Relaxed structures from a DFT study of atomic N adsorbed on Rh(111) precovered with 5.0 CH3C per nm²

They can include metastable forms and reference structures, such as a clean host or a free molecule. Learned potentials proposed many of the starting structures, and made any amorphous part.

A slab (C10H15NRh64), relaxed in rev-vdW-DF2 with the first 32 atoms held:
90
Lattice="10.7803 0 0 -5.3901 9.336 0 0 0 22.5" pbc="T T F"
Rh 0 1.556 6
Rh 2.695 1.556 6
Rh 5.39 1.556 6
Rh 8.085 1.556 6
Rh -1.347 3.89 6
Rh 1.347 3.89 6
Rh 4.043 3.89 6
Rh 6.738 3.89 6
Rh -2.695 6.224 6
Rh 0 6.224 6
Rh 2.695 6.224 6
Rh 5.39 6.224 6
Rh -4.043 8.558 6
Rh -1.348 8.558 6
Rh 1.348 8.558 6
Rh 4.043 8.558 6
Rh 1.347 0.778 8.2
Rh 4.043 0.778 8.2
Rh 6.738 0.778 8.2
Rh 9.433 0.778 8.2
Rh 0 3.112 8.2
Rh 2.695 3.112 8.2
Rh 5.39 3.112 8.2
Rh 8.085 3.112 8.2
Rh -1.347 5.446 8.2
Rh 1.347 5.446 8.2
Rh 4.043 5.446 8.2
Rh 6.738 5.446 8.2
Rh -2.695 7.78 8.2
Rh 0 7.78 8.2
Rh 2.695 7.78 8.2
Rh 5.39 7.78 8.2
Rh 1.345 2.341 10.331
Rh 6.735 2.344 10.35
Rh 0.003 0.001 10.366
Rh 2.698 0.001 10.365
Rh -1.344 2.342 10.37
Rh 4.036 2.342 10.37
Rh -2.696 4.67 10.374
Rh -0.002 4.665 10.383
Rh 2.697 4.664 10.384
Rh 5.391 4.67 10.375
Rh -4.045 7.012 10.358
Rh -1.347 7.005 10.394
Rh 1.346 7.009 10.358
Rh 4.044 7.004 10.393
Rh 0.002 9.329 10.353
Rh 2.699 9.328 10.351
Rh -1.349 8.628 12.533
Rh 4.027 8.627 12.532
Rh -0.051 1.524 12.62
Rh 2.733 1.531 12.615
Rh 5.368 1.528 12.609
Rh 8.094 1.531 12.602
Rh 6.735 3.845 12.638
Rh -1.37 3.947 12.618
Rh 1.347 3.885 12.612
Rh 4.058 3.948 12.62
Rh -4.046 8.518 12.595
Rh 1.343 8.534 12.601
Rh -2.699 6.22 12.743
Rh -0.015 6.224 12.733
Rh 2.695 6.225 12.74
Rh 5.381 6.22 12.738
N 1.339 2.316 13.654
C 6.733 2.283 13.838
C -4.051 7.091 13.947
C 1.337 7.097 13.941
C -1.356 5.379 13.975
C 4.034 5.382 13.975
C 6.739 2.202 15.328
C -1.342 5.192 15.449
C 4.018 5.197 15.45
C -4.054 7.313 15.418
C 1.333 7.312 15.414
H 6.701 1.149 15.653
H 7.659 2.651 15.74
H -0.48 4.572 15.75
H 3.16 4.571 15.749
H -3.164 7.891 15.72
H 0.437 7.883 15.715
H 2.224 7.887 15.72
H 5.832 7.886 15.717
H 5.865 2.722 15.753
H -2.263 4.684 15.783
H 4.942 4.698 15.787
H -1.278 6.159 15.976
H 3.945 6.164 15.975
H 1.334 6.355 15.962
H 6.728 6.358 15.97

A slab (C10H15NRh64), relaxed in rev-vdW-DF2 with the first 32 atoms held:
90
Lattice="10.7803 0 0 -5.3901 9.336 0 0 0 22.5" pbc="T T F"
Rh 0 1.556 6
Rh 2.695 1.556 6
Rh 5.39 1.556 6
Rh 8.085 1.556 6
Rh -1.347 3.89 6
Rh 1.347 3.89 6
Rh 4.043 3.89 6
Rh 6.738 3.89 6
Rh -2.695 6.224 6
Rh 0 6.224 6
Rh 2.695 6.224 6
Rh 5.39 6.224 6
Rh -4.043 8.558 6
Rh -1.348 8.558 6
Rh 1.348 8.558 6
Rh 4.043 8.558 6
Rh 1.347 0.778 8.2
Rh 4.043 0.778 8.2
Rh 6.738 0.778 8.2
Rh 9.433 0.778 8.2
Rh 0 3.112 8.2
Rh 2.695 3.112 8.2
Rh 5.39 3.112 8.2
Rh 8.085 3.112 8.2
Rh -1.347 5.446 8.2
Rh 1.347 5.446 8.2
Rh 4.043 5.446 8.2
Rh 6.738 5.446 8.2
Rh -2.695 7.78 8.2
Rh 0 7.78 8.2
Rh 2.695 7.78 8.2
Rh 5.39 7.78 8.2
Rh 10.774 0.006 10.348
Rh 1.351 7.001 10.33
Rh 1.349 2.33 10.365
Rh 4.047 2.339 10.374
Rh 6.741 2.337 10.373
Rh 9.428 2.333 10.374
Rh 0.007 4.685 10.355
Rh 2.689 4.675 10.387
Rh 5.387 4.686 10.352
Rh 8.087 4.661 10.377
Rh -4.039 6.994 10.383
Rh -1.346 7.005 10.371
Rh 4.043 6.997 10.367
Rh -2.702 9.329 10.358
Rh 0.014 9.334 10.353
Rh 2.709 9.323 10.38
Rh 5.373 1.49 12.541
Rh 2.728 1.612 12.647
Rh 8.04 1.593 12.649
Rh 1.322 3.844 12.614
Rh -1.363 3.898 12.634
Rh -0.038 6.172 12.612
Rh 5.358 6.173 12.609
Rh 2.695 6.257 12.605
Rh -1.405 8.617 12.611
Rh 1.336 8.628 12.616
Rh 4.061 8.558 12.592
Rh -0.006 1.543 12.651
Rh 4.023 3.884 12.722
Rh 6.736 3.891 12.728
Rh -2.684 6.28 12.65
Rh -4.044 8.553 12.709
N 1.311 7.024 13.645
C 10.712 0.011 13.888
C 2.601 3.109 13.93
C 8.135 3.108 13.934
C 5.372 4.721 13.942
C -2.636 7.802 13.923
C 2.455 3.084 15.411
C 8.258 3.081 15.417
C 5.351 4.887 15.42
C -2.463 7.792 15.402
C 5.177 9.301 15.371
H 9.596 0.386 15.678
H 1.524 2.565 15.693
H 9.211 2.616 15.716
H 4.462 5.461 15.731
H -1.512 7.302 15.669
H 5.221 8.257 15.727
H 2.404 4.11 15.813
H 8.241 4.105 15.827
H 6.25 5.428 15.761
H -2.444 8.822 15.798
H 0.593 0.53 15.869
H 7.432 2.507 15.873
H 3.304 2.562 15.887
H 5.33 3.909 15.931
H -3.286 7.249 15.898

A slab (C10H15NRh64), relaxed in rev-vdW-DF2 with the first 32 atoms held:
90
Lattice="10.7803 0 0 -5.3901 9.336 0 0 0 22.5" pbc="T T F"
Rh 0 1.556 6
Rh 2.695 1.556 6
Rh 5.39 1.556 6
Rh 8.085 1.556 6
Rh -1.347 3.89 6
Rh 1.347 3.89 6
Rh 4.043 3.89 6
Rh 6.738 3.89 6
Rh -2.695 6.224 6
Rh 0 6.224 6
Rh 2.695 6.224 6
Rh 5.39 6.224 6
Rh -4.043 8.558 6
Rh -1.348 8.558 6
Rh 1.348 8.558 6
Rh 4.043 8.558 6
Rh 1.347 0.778 8.2
Rh 4.043 0.778 8.2
Rh 6.738 0.778 8.2
Rh 9.433 0.778 8.2
Rh 0 3.112 8.2
Rh 2.695 3.112 8.2
Rh 5.39 3.112 8.2
Rh 8.085 3.112 8.2
Rh -1.347 5.446 8.2
Rh 1.347 5.446 8.2
Rh 4.043 5.446 8.2
Rh 6.738 5.446 8.2
Rh -2.695 7.78 8.2
Rh 0 7.78 8.2
Rh 2.695 7.78 8.2
Rh 5.39 7.78 8.2
Rh 8.079 0.001 10.332
Rh -4.035 7.004 10.348
Rh 5.395 0.005 10.377
Rh -1.345 2.333 10.39
Rh 1.338 2.336 10.351
Rh 4.045 2.33 10.367
Rh 6.74 2.333 10.382
Rh -2.689 4.665 10.384
Rh -0.008 4.661 10.367
Rh 2.7 4.661 10.356
Rh 5.382 4.668 10.35
Rh -1.351 6.994 10.355
Rh 1.351 7.005 10.367
Rh 4.029 6.998 10.385
Rh -2.704 9.332 10.388
Rh 5.387 9.333 10.364
Rh 2.643 6.18 12.528
Rh -4.113 8.522 12.533
Rh 5.309 1.535 12.611
Rh 0.053 1.552 12.626
Rh 1.35 3.914 12.623
Rh 4.049 3.93 12.625
Rh 0.011 6.216 12.617
Rh 5.406 6.247 12.615
Rh -2.693 6.271 12.625
Rh 1.357 8.531 12.616
Rh 4.077 8.556 12.633
Rh 2.7 1.562 12.73
Rh 8.073 1.585 12.69
Rh -1.39 3.881 12.658
Rh 6.728 3.896 12.71
Rh -1.349 8.571 12.716
N 2.693 9.255 13.721
C 1.294 2.4 13.899
C 5.323 4.74 13.892
C -1.337 6.931 13.886
C 4.079 0.802 13.967
C 8.094 3.145 13.951
C 4.237 0.867 15.443
C 1.206 2.492 15.384
C 8.123 3.026 15.434
C 5.21 4.859 15.372
C -1.312 6.797 15.37
H 4.269 5.367 15.643
H 5.195 0.41 15.747
H 0.34 3.106 15.679
H -1.243 5.734 15.655
H 1.097 1.49 15.834
H 4.229 1.913 15.79
H 9.001 2.446 15.759
H 7.224 2.497 15.791
H 2.111 2.967 15.798
H 6.048 5.449 15.78
H -2.226 7.223 15.82
H -0.437 7.317 15.795
H 5.223 3.867 15.854
H 8.154 4.018 15.916
H 3.419 0.332 15.957

A slab (C10H15NRh64), relaxed in rev-vdW-DF2 with the first 32 atoms held:
90
Lattice="10.7803 0 0 -5.3901 9.336 0 0 0 22.5" pbc="T T F"
Rh 0 1.556 6
Rh 2.695 1.556 6
Rh 5.39 1.556 6
Rh 8.085 1.556 6
Rh -1.347 3.89 6
Rh 1.347 3.89 6
Rh 4.043 3.89 6
Rh 6.738 3.89 6
Rh -2.695 6.224 6
Rh 0 6.224 6
Rh 2.695 6.224 6
Rh 5.39 6.224 6
Rh -4.043 8.558 6
Rh -1.348 8.558 6
Rh 1.348 8.558 6
Rh 4.043 8.558 6
Rh 1.347 0.778 8.2
Rh 4.043 0.778 8.2
Rh 6.738 0.778 8.2
Rh 9.433 0.778 8.2
Rh 0 3.112 8.2
Rh 2.695 3.112 8.2
Rh 5.39 3.112 8.2
Rh 8.085 3.112 8.2
Rh -1.347 5.446 8.2
Rh 1.347 5.446 8.2
Rh 4.043 5.446 8.2
Rh 6.738 5.446 8.2
Rh -2.695 7.78 8.2
Rh 0 7.78 8.2
Rh 2.695 7.78 8.2
Rh 5.39 7.78 8.2
Rh -0.001 4.655 10.343
Rh 1.341 7.013 10.346
Rh 2.695 0.004 10.36
Rh 10.775 0.003 10.372
Rh 1.355 2.335 10.353
Rh 4.051 2.341 10.364
Rh 6.727 2.336 10.355
Rh 9.43 2.337 10.386
Rh -2.685 4.662 10.36
Rh 2.697 4.664 10.39
Rh 5.388 4.662 10.371
Rh -4.038 7.009 10.352
Rh -1.345 7.013 10.368
Rh 4.04 6.996 10.361
Rh 0.009 9.331 10.371
Rh 2.697 9.333 10.378
Rh -1.367 3.984 12.526
Rh 5.356 1.541 12.615
Rh 2.7 1.593 12.598
Rh 1.294 3.867 12.622
Rh 6.755 3.9 12.631
Rh 0.015 6.182 12.602
Rh 5.334 6.236 12.612
Rh 1.309 8.535 12.617
Rh 4.076 8.616 12.625
Rh -0.009 1.546 12.707
Rh 8.084 1.554 12.714
Rh 4.031 3.933 12.653
Rh -2.711 6.207 12.661
Rh 2.689 6.233 12.708
Rh -4.035 8.506 12.65
Rh -1.373 8.588 12.661
N -2.697 7.766 13.79
C 1.411 2.362 13.882
C 6.658 2.364 13.873
C 4.079 5.458 13.924
C 1.259 7.015 13.882
C 9.429 0.741 13.957
C 9.444 0.589 15.435
C 1.559 2.403 15.364
C 6.519 2.391 15.357
C 4.221 5.512 15.405
C 1.083 7.035 15.361
H 5.559 2.85 15.645
H 2.493 2.922 15.636
H 0.143 7.548 15.625
H 5.18 5.069 15.719
H 10.332 0.017 15.755
H 8.543 0.053 15.78
H 1.605 1.382 15.778
H 6.538 1.367 15.766
H 0.713 2.936 15.832
H 7.337 2.971 15.82
H 1.039 6.006 15.759
H 4.203 6.559 15.752
H 9.464 1.572 15.937
H 3.4 4.971 15.906
H 1.919 7.558 15.856

A slab (C10H15Rh64), relaxed in rev-vdW-DF2 with the first 32 atoms held:
89
Lattice="10.7803 0 0 -5.3901 9.336 0 0 0 22.5" pbc="T T F"
Rh 0 1.556 6
Rh 2.695 1.556 6
Rh 5.39 1.556 6
Rh 8.085 1.556 6
Rh -1.347 3.89 6
Rh 1.347 3.89 6
Rh 4.043 3.89 6
Rh 6.738 3.89 6
Rh -2.695 6.224 6
Rh 0 6.224 6
Rh 2.695 6.224 6
Rh 5.39 6.224 6
Rh -4.043 8.558 6
Rh -1.348 8.558 6
Rh 1.348 8.558 6
Rh 4.043 8.558 6
Rh 1.347 0.778 8.2
Rh 4.043 0.778 8.2
Rh 6.738 0.778 8.2
Rh 9.433 0.778 8.2
Rh 0 3.112 8.2
Rh 2.695 3.112 8.2
Rh 5.39 3.112 8.2
Rh 8.085 3.112 8.2
Rh -1.347 5.446 8.2
Rh 1.347 5.446 8.2
Rh 4.043 5.446 8.2
Rh 6.738 5.446 8.2
Rh -2.695 7.78 8.2
Rh 0 7.78 8.2
Rh 2.695 7.78 8.2
Rh 5.39 7.78 8.2
Rh 5.397 0.013 10.345
Rh -0.009 4.678 10.339
Rh -0.005 0.009 10.352
Rh 8.094 0.004 10.357
Rh 1.349 2.327 10.374
Rh 4.044 2.34 10.377
Rh 6.742 2.342 10.376
Rh 9.431 2.328 10.375
Rh 2.695 4.665 10.38
Rh 5.388 4.685 10.355
Rh 8.082 4.658 10.375
Rh -1.36 7.001 10.366
Rh 1.351 6.999 10.362
Rh 4.051 6.994 10.361
Rh 6.74 6.994 10.383
Rh -2.706 9.331 10.363
Rh 5.375 1.477 12.534
Rh 0.025 6.178 12.531
Rh 2.647 6.294 12.537
Rh 1.338 8.575 12.528
Rh -0.01 1.535 12.642
Rh 2.723 1.607 12.64
Rh 8.035 1.583 12.648
Rh -1.359 3.906 12.627
Rh 1.325 3.898 12.635
Rh 5.352 6.181 12.607
Rh -2.67 6.276 12.645
Rh 4.01 8.536 12.605
Rh -1.354 8.583 12.62
Rh 4.019 3.882 12.722
Rh 6.737 3.891 12.723
Rh -4.038 8.55 12.7
C 2.599 3.109 13.924
C 8.146 3.105 13.921
C 5.369 4.724 13.933
C -2.624 7.798 13.915
C 5.311 9.325 13.87
C 2.471 3.054 15.407
C 8.276 3.081 15.405
C 5.358 4.883 15.413
C -2.483 7.778 15.398
C 5.178 9.289 15.356
H 9.613 0.402 15.672
H 1.529 2.555 15.69
H 9.235 2.626 15.699
H 4.473 5.459 15.733
H -1.571 7.229 15.688
H 5.197 8.247 15.717
H 0.615 0.499 15.843
H 2.455 4.07 15.837
H 8.252 4.105 15.814
H 6.261 5.418 15.752
H -2.406 8.805 15.794
H 3.31 2.496 15.857
H 7.457 2.501 15.866
H 5.335 3.902 15.918
H -3.35 7.292 15.876
